Relaxed structures from a DFT study of an extra Cl atom in amorphous Ti42Si8N50

They can include metastable forms, forms that only their symmetry keeps from distorting, and reference structures, such as a clean host or a free molecule. Many lattices were held, and may come from another functional. Learned potentials proposed many of the starting structures, and made any amorphous part.

A cell of the glass after its guest was taken out (60 N, 10 Si and 50 Ti atoms), relaxed in r2SCAN:
120
Lattice="11.0318 0.0463 0.2321 0.0464 11.0283 -0.0141 0.2326 -0.0146 11.0968" pbc="T T T"
N 0.039 0.986 0.067
Ti 2.094 1.368 0.331
N 0.716 9.125 0.473
Ti 2.771 9.259 0.519
N 4.329 1.684 0.638
N 2.333 7.035 0.946
Ti 6.629 1.603 1.018
Ti 6.147 5.25 0.983
N 8.572 2.117 1.321
Si 8.687 5.963 1.299
Ti 10.677 2.676 1.513
N 9.348 7.645 1.468
N 1.692 2.944 1.606
Si 5.796 8.368 1.591
Ti 0.251 10.708 1.767
N 2.294 0.077 1.92
N 4.156 8.984 1.91
N 9.212 10.409 1.9
Ti 3.552 3.565 2.102
N 5.435 6.653 2.09
Ti 0.764 7.937 2.174
Ti 4.242 0.58 2.381
Ti 3.523 7.068 2.374
N 5.66 3.933 2.542
Si 8.705 8.882 2.495
N 6.272 0.916 2.779
N 6.961 8.81 2.85
Ti 8.731 1.013 3.04
Ti 1.702 1.714 3.108
Si 9.678 4.87 3.077
N 10.71 1.404 3.34
N 0.504 9.47 3.29
N 3.256 5.087 3.37
Ti 2.661 9.568 3.419
N 3.709 2.1 3.543
Ti 5.255 5.323 3.871
N 2.48 7.689 3.878
Ti 5.649 2.583 4.048
N 9.024 8.192 4.139
N 4.342 10.383 4.05
Si 8.173 3.512 4.226
Si 7.288 7.926 4.324
Ti 6.252 10.693 4.332
Si 10.203 6.782 4.371
Ti 1.901 5.948 4.54
Ti 0.615 10.937 4.574
N 8.167 0.197 4.657
N 6.581 6.462 4.803
Ti 2.944 3.403 4.99
N 0.887 4.232 4.983
N 1.683 1.636 5.26
Ti 3.496 0.59 5.393
N 4.993 4.006 5.491
N 2.05 9.904 5.532
Ti 10.863 2.684 5.589
N 6.862 9.059 5.576
N 5.675 1.058 5.651
N 8.835 3.363 5.865
Ti 8.827 9.869 5.906
Ti 7.636 1.547 6.083
N 10.349 0.119 6.176
Ti 6.963 4.687 6.184
Ti 2.944 8.225 6.152
N 2.257 6.349 6.428
Ti 6.274 7.361 6.638
Si 9.824 6.827 6.728
Ti 1.079 4.564 6.914
Ti 3.986 5.303 6.884
Ti 4.893 2.487 6.979
N 8.156 6.416 6.982
Ti 0.645 9.768 7.017
N 2.903 3.6 7.127
N 10.023 8.552 7.057
N 4.611 8.471 7.217
N 3.589 0.81 7.397
Ti 1.86 1.799 7.374
Ti 6.255 9.901 7.369
N 8.043 10.863 7.532
N 6.903 2.764 7.619
N 10.995 2.82 7.594
N 5.789 5.66 7.666
Ti 8.981 3.265 7.837
N 10.826 5.931 7.828
Ti 9.811 0.675 7.983
N 1.966 8.693 8.023
N 0.738 0.319 8.237
Ti 1.573 6.839 8.294
N 6.846 8.395 8.692
Ti 8.862 8.968 8.652
Ti 3.707 9.616 8.682
Ti 7.714 6.432 8.919
Ti 7.161 1.027 8.982
Ti 6.423 4.157 8.987
N 5.457 10.847 8.956
N 4.723 3.053 9.214
Ti 2.927 4.005 9.179
N 8.477 4.609 9.23
N 3.215 6.065 9.174
Ti 4.982 6.993 9.162
Ti 3.942 1.171 9.308
N 9.12 1.856 9.515
N 2.177 2.254 9.525
N 9.258 7.289 9.602
Ti 11.239 2.364 9.711
Ti 10.315 5.437 9.766
N 9.973 9.9 9.887
Ti 0.859 10.45 9.99
N 0.726 6.63 10.15
N 4.39 8.582 10.161
Ti 6.217 9.514 10.229
N 2.857 10.743 10.192
N 6.148 5.955 10.252
Ti 8.71 3.336 10.776
Si 2.202 5.92 10.765
N 7.214 0.145 10.908
Ti 10.443 8.104 10.884
Si 4.941 3.171 10.962
N 6.679 3.3 10.951
N 10.639 3.821 10.962
Ti 9.255 0.418 11.126

A cell of the glass with one added Cl atom (1 Cl, 60 N, 10 Si and 50 Ti atoms), relaxed in r2SCAN:
121
Lattice="10.9199 -0.0631 -0.1661 -0.0587 11.1016 -0.22 -0.1709 -0.229 10.987" pbc="T T T"
Ti 4.357 0.117 -0.019
N 7.557 5.69 -0.006
Ti 1.008 6.64 0.212
N 8.092 8.685 0.164
Ti 9.354 10.209 0.416
Ti 0.782 3.691 0.488
N 10.094 6.653 0.718
N 4.197 9.477 0.871
Ti 6.344 9.581 0.919
Ti 3.283 5.161 0.975
N 0.313 10.015 0.971
Ti 7.401 3.821 1.054
N 9.688 3.775 1.23
Ti 5.877 5.927 1.234
Ti 2.035 0.158 1.291
Ti 8.27 7.079 1.282
N 5.077 3.645 1.379
N 2.116 7.887 1.433
N 9.47 0.818 1.47
Ti 3.137 2.623 1.732
N 1.353 5.216 1.659
N 3.888 0.885 1.784
N 6.264 7.797 1.864
N 1.275 1.852 2.035
Ti 4.124 7.841 2.004
Si 9.366 2.374 2.15
Ti 5.736 1.594 2.161
Si 1.007 8.916 2.194
Ti 10.43 5.337 2.28
N 7.678 2.294 2.548
N 7.003 5.012 2.619
N 4.099 5.912 2.695
Ti 8.06 0.152 2.832
Ti 4.124 10.437 2.784
N 6.117 10.712 2.765
Ti 0.069 0.389 2.985
N 1.878 10.247 2.971
Ti 5.128 4.213 3.332
N 9.364 6.862 3.341
N 9.286 9.973 3.273
N 3.131 3.453 3.525
Ti 2.21 5.212 3.457
Si 10.149 8.467 3.562
N 10.096 2.088 3.702
Ti 6.291 8.818 3.681
N 4.282 8.608 3.788
Ti 1.234 2.712 4.019
N 5.623 2.356 4.073
Ti 7.808 5.762 4.161
Si 7.419 2.617 4.337
N 0.411 4.564 4.35
Ti 4.357 6.721 4.58
N 6.411 7.018 4.583
Si 2.103 10.652 4.659
N 3.781 0.182 4.875
Ti 5.819 0.519 4.934
N 2.21 6.374 4.964
Ti 10.645 6.323 5.105
N 0.652 0.348 5.16
Ti 9.497 0.638 5.203
Ti 9.82 3.486 5.223
Ti 4.072 2.677 5.438
N 4.75 4.608 5.643
N 6.335 9.742 5.578
N 2.159 2.669 5.717
Ti 4.258 9.367 5.706
N 2.16 9.427 5.916
Si 6.553 4.419 6.043
Ti 0.033 9.453 6.25
Ti 1.49 4.481 6.349
N 9.037 10.136 6.328
Ti 6.37 7.543 6.435
Ti 2.3 7.408 6.47
N 4.382 7.501 6.504
N 5.369 1.709 6.678
N 10.488 4.936 6.729
N 9.784 1.956 6.789
N 0.261 7.665 6.768
Ti 0.988 1.531 6.906
Si 7.39 10.151 6.886
Ti 7.704 2.368 7.14
Ti 8.569 5.463 7.249
Ti 4.44 5.671 7.303
N 6.508 5.78 7.434
N 2.775 0.898 7.62
N 2.266 5.815 7.67
N 4.481 10.157 7.696
Si 4.478 0.808 7.802
Ti 2.357 10.21 7.888
N 0.442 10.642 7.865
N 6.926 8.806 7.99
Ti 9.592 0.196 8.081
N 7.47 0.509 8.106
Ti 10.382 3.468 8.13
N 1.461 3.075 8.155
Ti 0.257 6.478 8.367
N 8.471 3.942 8.568
N 9.213 6.669 8.719
Si 5.388 9.154 8.793
N 4.516 4.683 9.059
Ti 2.272 4.514 9.213
Ti 6.67 4.628 9.255
N 4.448 7.801 9.314
Ti 8.348 8.304 9.287
N 4.547 1.343 9.475
Ti 2.354 1.626 9.522
N 9.337 9.948 9.461
N 0.913 7.915 9.681
Ti 6.521 0.968 9.816
Ti 0.424 9.729 9.784
N 0.272 4.838 9.882
Cl 10.591 1.604 9.958
N 2.263 10.595 10.029
Si 4.44 6.232 10.074
N 5.876 10.18 10.095
N 6.689 2.845 10.244
Ti 9.227 5.259 10.176
Ti 4.668 3.115 10.402
N 2.741 6.147 10.442
Ti 2.758 8.32 10.519
N 2.596 3.237 10.849

A cell of the glass after its guest was taken out (60 N, 10 Si and 50 Ti atoms), relaxed in r2SCAN:
120
Lattice="10.9199 -0.0631 -0.1661 -0.0587 11.1016 -0.22 -0.1709 -0.229 10.987" pbc="T T T"
Ti 4.348 0.088 -0.024
N 7.57 5.685 0.009
N 8.111 8.689 0.134
Ti 1.002 6.581 0.218
Ti 9.356 10.234 0.403
Ti 0.781 3.526 0.534
N 10.107 6.638 0.728
N 4.224 9.454 0.859
Ti 6.355 9.574 0.917
Ti 7.398 3.804 1.049
Ti 3.295 5.146 0.97
N 0.307 10.022 0.959
Ti 1.957 0.239 1.223
N 9.678 3.744 1.178
Ti 5.894 5.924 1.239
Ti 8.29 7.091 1.264
N 5.072 3.642 1.373
N 2.111 7.883 1.435
N 9.481 0.827 1.467
N 1.361 5.141 1.634
Ti 3.156 2.646 1.745
N 3.858 0.887 1.751
N 6.284 7.793 1.865
N 1.232 1.922 1.982
Ti 4.127 7.834 2
Si 9.361 2.374 2.144
Ti 5.722 1.592 2.16
Si 1.009 8.933 2.177
Ti 10.435 5.313 2.271
N 7.673 2.282 2.545
N 6.995 4.983 2.631
N 4.101 5.909 2.691
Ti 8.051 0.149 2.821
Ti 4.102 10.442 2.753
N 6.101 10.714 2.764
N 1.864 10.287 2.948
Ti 0.048 0.382 3.014
Ti 5.125 4.213 3.338
N 9.371 6.865 3.345
N 9.29 9.989 3.282
Ti 2.209 5.222 3.443
N 3.125 3.454 3.535
Si 10.158 8.474 3.552
N 10.087 2.096 3.706
Ti 6.284 8.822 3.679
N 4.277 8.611 3.779
Ti 1.216 2.727 4.022
N 5.63 2.36 4.082
Ti 7.805 5.766 4.151
Si 7.431 2.584 4.333
N 0.404 4.575 4.354
Ti 4.351 6.722 4.58
N 6.406 7.018 4.585
Si 2.098 10.663 4.648
N 3.778 0.189 4.859
Ti 5.809 0.515 4.933
N 2.205 6.372 4.968
Ti 10.653 6.345 5.089
N 0.638 0.341 5.171
Ti 9.483 0.658 5.223
Ti 9.807 3.511 5.22
Ti 4.058 2.673 5.445
N 6.35 9.751 5.576
N 2.139 2.677 5.723
N 4.749 4.602 5.651
Ti 4.254 9.369 5.706
N 2.16 9.43 5.901
Si 6.552 4.425 6.058
Ti 1.483 4.498 6.342
Ti 0.052 9.487 6.269
Ti 6.37 7.548 6.433
N 9.058 10.189 6.353
Ti 2.3 7.413 6.47
N 4.381 7.504 6.503
N 5.362 1.708 6.679
N 9.789 1.97 6.805
N 10.491 4.92 6.754
N 0.253 7.681 6.774
Ti 0.966 1.526 6.924
Si 7.402 10.166 6.891
Ti 7.727 2.382 7.191
Ti 8.586 5.462 7.261
Ti 4.432 5.672 7.306
N 6.513 5.78 7.429
N 2.779 0.879 7.606
N 2.257 5.821 7.68
N 4.5 10.156 7.69
Si 4.48 0.807 7.809
Ti 2.378 10.196 7.878
N 0.462 10.691 7.905
N 6.944 8.809 7.991
Ti 9.609 0.232 8.148
N 7.474 0.516 8.12
N 1.472 3.06 8.168
Ti 10.403 3.443 8.177
Ti 0.254 6.49 8.362
N 8.47 3.942 8.571
N 9.215 6.654 8.734
Si 5.399 9.15 8.791
N 4.516 4.682 9.059
Ti 2.261 4.504 9.217
Ti 6.674 4.648 9.257
N 4.446 7.801 9.313
Ti 8.39 8.317 9.267
N 4.548 1.331 9.489
Ti 2.292 1.627 9.493
N 9.345 10.015 9.465
N 0.895 7.914 9.701
Ti 6.525 0.963 9.826
Ti 0.429 9.753 9.782
N 0.272 4.807 9.88
N 2.293 10.548 10.008
Si 4.447 6.231 10.074
N 5.877 10.178 10.093
N 6.684 2.854 10.224
Ti 9.242 5.202 10.197
Ti 4.679 3.12 10.387
N 2.748 6.145 10.451
Ti 2.743 8.308 10.525
N 2.603 3.208 10.833

A cell of the glass after its guest was taken out (60 N, 10 Si and 50 Ti atoms), relaxed in r2SCAN:
120
Lattice="10.9199 -0.0631 -0.1661 -0.0587 11.1016 -0.22 -0.1709 -0.229 10.987" pbc="T T T"
Ti 4.371 0.099 -0.006
N 7.614 5.697 0.012
N 8.12 8.703 0.106
Ti 0.676 3.634 0.159
Ti 1.056 6.605 0.161
Ti 9.389 10.218 0.399
N 10.154 6.651 0.683
N 4.208 9.488 0.89
Ti 6.38 9.586 0.914
Ti 7.458 3.829 1.037
Ti 3.334 5.109 0.968
N 0.333 9.982 0.968
N 9.701 3.733 1.134
Ti 5.926 5.956 1.224
Ti 8.346 7.122 1.223
Ti 2.067 0.106 1.281
N 9.504 0.82 1.418
N 4.969 3.604 1.359
N 2.134 7.858 1.409
N 1.359 5.086 1.565
Ti 3.027 2.607 1.726
N 3.898 0.905 1.794
N 6.308 7.805 1.859
Ti 4.134 7.846 1.996
N 1.27 1.763 2.127
Si 9.39 2.364 2.1
Ti 5.718 1.63 2.17
Ti 10.466 5.286 2.214
Si 1.024 8.882 2.189
N 7.691 2.283 2.502
N 6.91 4.92 2.626
N 4.091 5.911 2.674
Ti 8.078 0.168 2.809
Ti 4.145 10.456 2.799
N 6.137 10.741 2.759
Ti 0.089 0.38 2.981
N 1.876 10.208 2.997
Ti 5.082 4.208 3.322
N 9.341 6.864 3.253
N 9.293 9.977 3.269
Ti 2.203 5.176 3.398
Si 10.139 8.46 3.529
N 3.085 3.407 3.579
N 10.066 2.079 3.676
Ti 6.32 8.85 3.679
N 4.304 8.624 3.778
N 5.652 2.385 4.079
Ti 1.212 2.619 4.133
Ti 7.788 5.783 4.072
Si 7.455 2.594 4.3
N 0.394 4.591 4.274
Ti 4.377 6.721 4.555
N 6.433 7.048 4.587
Si 2.115 10.681 4.659
N 3.781 0.228 4.886
N 2.246 6.37 4.912
Ti 5.842 0.548 4.954
N 0.732 0.512 5.144
Ti 10.551 6.352 5.079
Ti 9.471 0.695 5.225
Ti 9.803 3.521 5.204
Ti 4.067 2.715 5.467
N 4.785 4.65 5.583
N 6.369 9.789 5.591
Ti 4.281 9.406 5.688
N 2.164 2.833 5.939
N 2.152 9.466 5.917
Si 6.574 4.459 6.006
Ti 1.453 4.627 6.16
Ti 0.004 9.44 6.272
Ti 2.309 7.43 6.412
Ti 6.372 7.602 6.42
N 9.095 10.225 6.373
N 4.385 7.535 6.481
N 5.327 1.748 6.712
N 10.477 4.933 6.676
N 0.254 7.664 6.731
N 9.809 1.997 6.769
Ti 0.979 1.572 6.91
Si 7.447 10.226 6.895
Ti 7.73 2.39 7.122
Ti 8.574 5.455 7.244
Ti 4.445 5.692 7.258
N 6.53 5.804 7.38
N 2.292 5.799 7.596
N 4.467 10.222 7.688
N 2.702 1.044 7.803
Si 4.439 0.889 7.874
Ti 2.377 10.258 7.871
N 0.47 10.608 7.866
N 6.947 8.864 7.982
N 7.55 0.564 8.147
Ti 9.696 0.359 8.226
Ti 10.358 3.384 8.216
Ti 0.262 6.426 8.317
N 8.47 3.949 8.547
N 9.22 6.68 8.687
Si 5.397 9.203 8.775
N 4.531 4.664 8.996
Ti 2.416 4.626 9.194
Ti 8.394 8.345 9.237
Ti 6.655 4.675 9.29
N 4.475 7.829 9.3
N 4.659 1.316 9.537
N 0.211 1.938 9.54
N 9.384 10.01 9.459
Ti 2.07 1.479 9.747
N 0.928 7.86 9.673
Ti 6.596 0.975 9.843
N 0.328 4.85 9.76
Ti 0.453 9.684 9.767
Si 4.518 6.248 10.049
N 2.304 10.488 10.014
Ti 9.265 5.26 10.13
N 5.899 10.199 10.096
N 6.706 2.878 10.262
Ti 4.687 3.11 10.382
N 2.809 6.111 10.411
Ti 2.789 8.337 10.492
N 2.541 3.177 10.771

A cell of the glass after its guest was taken out (60 N, 10 Si and 50 Ti atoms), relaxed in r2SCAN:
120
Lattice="10.9199 -0.0631 -0.1661 -0.0587 11.1016 -0.22 -0.1709 -0.229 10.987" pbc="T T T"
Ti 4.459 0.008 -0.068
N 7.578 5.704 0.011
N 8.052 8.708 0.055
Ti 1.003 6.581 0.212
Ti 9.338 10.25 0.356
N 6.558 0.42 0.538
Ti 0.788 3.52 0.549
N 10.105 6.651 0.729
N 4.311 9.384 0.795
Ti 6.353 9.523 0.88
N 0.288 10.012 0.931
Ti 3.287 5.113 0.975
Ti 7.413 3.839 1.073
Ti 1.977 0.212 1.179
N 9.675 3.74 1.181
Ti 5.882 5.898 1.206
Ti 8.275 7.124 1.226
N 5.079 3.586 1.375
N 2.123 7.889 1.408
N 9.471 0.817 1.458
N 1.349 5.142 1.641
N 3.877 0.836 1.684
Ti 3.163 2.607 1.753
N 6.337 7.761 1.923
N 1.242 1.889 1.975
Ti 4.146 7.798 1.966
Ti 5.74 1.516 2.057
Si 9.351 2.363 2.139
Si 1.002 8.925 2.151
Ti 10.426 5.315 2.271
N 7.673 2.284 2.548
N 6.972 4.962 2.646
N 4.102 5.872 2.693
Ti 4.096 10.403 2.735
Ti 8.029 0.116 2.793
N 6.091 10.67 2.826
N 1.865 10.272 2.918
Ti 0.05 0.379 2.987
Ti 5.149 4.192 3.321
N 9.379 6.873 3.35
N 9.278 9.999 3.3
N 3.128 3.397 3.548
Ti 2.21 5.176 3.45
Si 10.158 8.483 3.549
N 10.086 2.087 3.692
Ti 6.292 8.778 3.689
N 4.273 8.583 3.752
N 5.634 2.319 4.055
Ti 1.212 2.674 4.063
Ti 7.807 5.783 4.135
Si 7.417 2.568 4.318
N 0.403 4.554 4.344
Ti 4.351 6.716 4.569
N 6.41 7.012 4.628
Si 2.092 10.653 4.619
N 3.776 0.161 4.833
Ti 5.785 0.509 4.965
N 2.198 6.349 4.96
N 0.667 0.392 5.127
Ti 10.65 6.33 5.087
Ti 9.482 0.649 5.194
Ti 9.799 3.499 5.214
Ti 4.057 2.706 5.428
N 4.765 4.606 5.632
N 6.335 9.747 5.588
Ti 4.236 9.36 5.685
N 2.16 2.701 5.769
N 2.137 9.425 5.878
Si 6.565 4.429 6.03
Ti 1.474 4.519 6.301
Ti 0.036 9.466 6.256
N 9.034 10.175 6.352
Ti 2.289 7.402 6.463
N 4.353 7.503 6.482
Ti 6.331 7.592 6.468
N 5.364 1.693 6.658
N 10.475 4.909 6.741
N 9.781 1.965 6.797
N 0.239 7.673 6.766
Ti 0.964 1.526 6.917
Si 7.373 10.178 6.915
Ti 7.73 2.385 7.177
Ti 8.568 5.459 7.253
Ti 4.428 5.687 7.306
N 6.505 5.796 7.414
N 2.788 0.884 7.601
N 2.241 5.8 7.666
N 4.484 10.145 7.654
Si 4.489 0.796 7.801
Ti 2.378 10.2 7.85
N 0.461 10.707 7.883
Ti 9.598 0.23 8.118
N 7.469 0.534 8.122
N 6.881 8.864 8.055
N 1.427 2.995 8.232
Ti 10.392 3.446 8.162
Ti 0.246 6.476 8.367
N 8.449 3.955 8.557
N 9.206 6.649 8.723
Si 5.289 9.157 8.878
N 4.495 4.644 9.015
Ti 2.248 4.487 9.216
N 4.37 7.714 9.219
Ti 8.389 8.33 9.21
Ti 6.65 4.704 9.265
N 9.356 10.013 9.431
N 4.586 1.303 9.485
Ti 2.328 1.598 9.5
N 0.895 7.904 9.678
Ti 0.434 9.75 9.755
Ti 6.563 1.072 9.856
N 0.262 4.801 9.877
N 2.318 10.489 9.976
Si 4.423 6.186 10.063
N 6.673 2.922 10.213
Ti 9.246 5.205 10.188
Ti 4.646 3.155 10.355
N 2.729 6.105 10.446
Ti 2.753 8.307 10.481
N 2.597 3.174 10.844

A cell of the glass after its guest was taken out (60 N, 10 Si and 50 Ti atoms), relaxed in r2SCAN:
120
Lattice="10.9199 -0.0631 -0.1661 -0.0587 11.1016 -0.22 -0.1709 -0.229 10.987" pbc="T T T"
Ti 4.499 11.064 -0.259
N 7.633 5.782 0.04
N 8.041 8.769 0.008
Ti 0.632 3.569 0.137
Ti 1.141 6.498 0.086
Ti 9.372 10.265 0.271
N 6.599 0.343 0.608
N 10.25 6.644 0.583
Ti 3.394 4.97 0.908
N 4.37 9.369 0.859
N 0.287 9.945 0.897
N 9.706 3.723 1.135
Ti 7.572 3.956 1.099
Ti 8.5 7.208 1.117
Ti 6.448 9.436 1.072
Ti 2.06 0.055 1.205
N 4.839 3.443 1.344
Ti 5.997 6.057 1.314
N 2.096 7.864 1.339
N 9.488 0.791 1.423
N 1.409 5.026 1.531
N 3.884 0.815 1.711
Ti 2.964 2.527 1.721
Ti 3.979 7.758 1.914
Ti 5.709 1.577 2.03
N 1.222 1.709 2.072
Si 9.393 2.338 2.094
Si 0.989 8.889 2.136
Ti 10.505 5.304 2.161
N 6.848 7.676 2.264
N 7.697 2.296 2.476
N 4.083 5.861 2.636
N 6.788 4.829 2.713
Ti 8.049 0.112 2.761
Ti 4.166 10.359 2.77
N 1.889 10.19 2.933
N 6.143 10.618 2.889
Ti 0.076 0.37 2.967
Ti 4.948 4.108 3.203
N 9.55 6.937 3.202
Ti 2.181 5.149 3.372
N 9.301 10.072 3.386
N 3.063 3.331 3.572
Si 10.195 8.562 3.556
N 10.062 2.059 3.675
Ti 7.757 6.153 3.661
N 4.287 8.542 3.74
Ti 6.304 8.746 3.84
N 5.672 2.359 4.047
Ti 1.223 2.605 4.139
Si 7.462 2.48 4.234
N 0.378 4.525 4.246
Ti 4.226 6.698 4.573
Si 2.109 10.664 4.606
N 3.798 0.164 4.85
N 2.107 6.379 4.902
N 6.369 6.842 4.872
Ti 5.856 0.505 4.968
Ti 10.702 6.368 4.962
N 0.763 0.548 5.075
Ti 9.417 0.651 5.212
Ti 9.759 3.507 5.166
Ti 4.157 2.811 5.502
N 4.789 4.725 5.562
Ti 4.218 9.432 5.678
N 6.374 9.786 5.653
Si 6.468 5.217 5.764
N 2.242 2.874 5.933
N 2.107 9.485 5.915
Ti 1.403 4.616 6.17
Ti 0.019 9.466 6.325
Ti 2.243 7.436 6.448
N 9.121 10.216 6.414
N 4.256 7.562 6.481
N 10.411 4.931 6.628
Ti 6.189 7.766 6.566
N 5.451 1.801 6.692
N 9.813 1.983 6.741
N 0.198 7.671 6.735
Ti 1.054 1.605 6.827
Si 7.484 10.284 6.956
Ti 7.713 2.291 7.062
Ti 8.524 5.394 7.237
N 6.479 5.907 7.442
Ti 4.356 5.745 7.476
N 2.25 5.781 7.613
N 4.5 10.275 7.566
N 2.793 1.126 7.82
Si 4.524 0.94 7.859
Ti 2.474 10.316 7.859
N 0.569 10.847 7.926
N 6.897 8.994 8.104
N 7.615 0.63 8.207
Ti 10.305 3.348 8.221
Ti 9.785 0.48 8.314
Ti 0.242 6.374 8.28
N 8.346 3.905 8.473
N 9.197 6.631 8.638
N 4.468 4.256 8.837
Si 5.282 9.312 8.855
Ti 2.415 4.465 9.132
N 4.385 7.829 9.141
Ti 8.391 8.325 9.173
N 9.435 9.936 9.35
Ti 6.478 4.729 9.351
N 4.895 1.173 9.522
Ti 1.631 1.287 9.605
N 10.69 1.877 9.613
N 0.985 7.782 9.605
N 0.296 4.796 9.724
Ti 0.473 9.608 9.695
Ti 6.772 1.108 9.995
N 2.351 10.427 9.982
Ti 9.238 5.26 10.084
Si 4.601 6.476 10.225
Ti 4.605 2.966 10.305
N 6.658 2.96 10.411
N 2.917 5.985 10.351
Ti 2.786 8.345 10.423
N 2.454 2.952 10.675

A cell of the glass after its guest was taken out (60 N, 10 Si and 50 Ti atoms), relaxed in r2SCAN:
120
Lattice="10.9199 -0.0631 -0.1661 -0.0587 11.1016 -0.22 -0.1709 -0.229 10.987" pbc="T T T"
Ti 4.534 0.016 -0.065
N 7.625 5.754 0.014
N 8.042 8.742 0.045
Ti 0.612 3.599 0.119
Ti 1.102 6.527 0.112
Ti 9.412 10.201 0.341
N 6.574 0.403 0.591
N 10.189 6.662 0.644
Ti 3.364 5.034 0.92
N 4.317 9.43 0.853
N 0.336 9.914 0.935
Ti 6.401 9.52 0.969
N 9.739 3.683 1.138
Ti 7.64 3.928 1.058
Ti 2.101 0.028 1.224
Ti 5.951 5.959 1.227
Ti 8.398 7.169 1.192
N 4.816 3.505 1.34
N 9.523 0.755 1.428
N 2.175 7.825 1.363
N 1.39 5.027 1.542
N 3.896 0.851 1.706
Ti 2.956 2.547 1.699
Ti 4.182 7.785 1.942
Ti 5.719 1.593 2.027
N 6.415 7.733 2.018
N 1.252 1.665 2.14
Si 9.423 2.301 2.1
Ti 10.48 5.285 2.168
Si 1.047 8.831 2.157
N 7.718 2.275 2.445
N 6.833 4.825 2.62
N 4.074 5.868 2.661
Ti 8.06 0.103 2.774
Ti 4.162 10.405 2.79
N 6.149 10.63 2.858
Ti 0.108 0.328 2.991
N 1.897 10.156 2.975
Ti 4.964 4.134 3.209
N 9.39 6.885 3.265
N 9.277 9.98 3.313
Ti 2.176 5.169 3.382
Si 10.168 8.49 3.538
N 3.065 3.35 3.562
N 10.065 2.03 3.689
N 4.298 8.58 3.756
Ti 6.318 8.737 3.757
Ti 7.925 5.669 3.929
N 5.693 2.392 4.037
Ti 1.234 2.596 4.13
Si 7.475 2.625 4.172
N 0.405 4.502 4.262
Ti 4.215 6.71 4.588
Si 2.131 10.666 4.634
N 6.448 6.786 4.797
N 3.815 0.199 4.854
N 2.098 6.411 4.902
Ti 5.926 0.547 4.97
Ti 10.761 6.376 4.972
N 0.758 0.515 5.106
Ti 9.347 0.693 5.249
Ti 9.765 3.55 5.155
Ti 4.133 2.797 5.47
N 4.696 4.737 5.595
N 6.39 9.76 5.631
Ti 4.272 9.443 5.661
Si 6.359 5.228 5.782
N 2.221 2.839 5.918
N 2.146 9.498 5.942
Ti 1.427 4.616 6.189
Ti 0.029 9.494 6.317
N 9.136 10.212 6.414
Ti 2.261 7.464 6.457
N 4.289 7.586 6.476
Ti 6.229 7.774 6.49
N 10.45 4.934 6.639
N 5.468 1.824 6.689
N 0.21 7.695 6.734
Ti 1.052 1.58 6.842
N 9.828 1.986 6.755
Si 7.488 10.297 6.926
Ti 7.698 2.231 7.053
Ti 8.528 5.392 7.218
N 6.485 5.904 7.423
Ti 4.337 5.792 7.498
N 2.258 5.807 7.618
N 4.516 10.296 7.578
Si 4.529 0.961 7.849
N 2.793 1.13 7.83
Ti 2.488 10.319 7.874
N 0.575 10.832 7.942
N 6.902 8.984 8.083
N 7.633 0.616 8.222
Ti 10.294 3.36 8.224
Ti 9.793 0.468 8.343
Ti 0.237 6.39 8.275
N 8.348 3.932 8.465
N 9.18 6.667 8.615
N 4.447 4.268 8.834
Si 5.294 9.301 8.844
Ti 2.395 4.472 9.129
N 4.365 7.835 9.137
Ti 8.378 8.345 9.195
Ti 6.484 4.729 9.32
N 9.439 9.943 9.409
N 4.892 1.215 9.509
Ti 1.647 1.291 9.63
N 10.701 1.886 9.601
N 0.975 7.791 9.633
N 0.274 4.826 9.73
Ti 0.485 9.612 9.725
Ti 6.764 1.13 9.979
N 2.359 10.42 9.988
Ti 9.226 5.322 10.066
Si 4.555 6.415 10.149
Ti 4.596 3.002 10.314
N 2.865 5.992 10.329
N 6.662 2.975 10.396
Ti 2.789 8.314 10.466
N 2.437 2.983 10.684
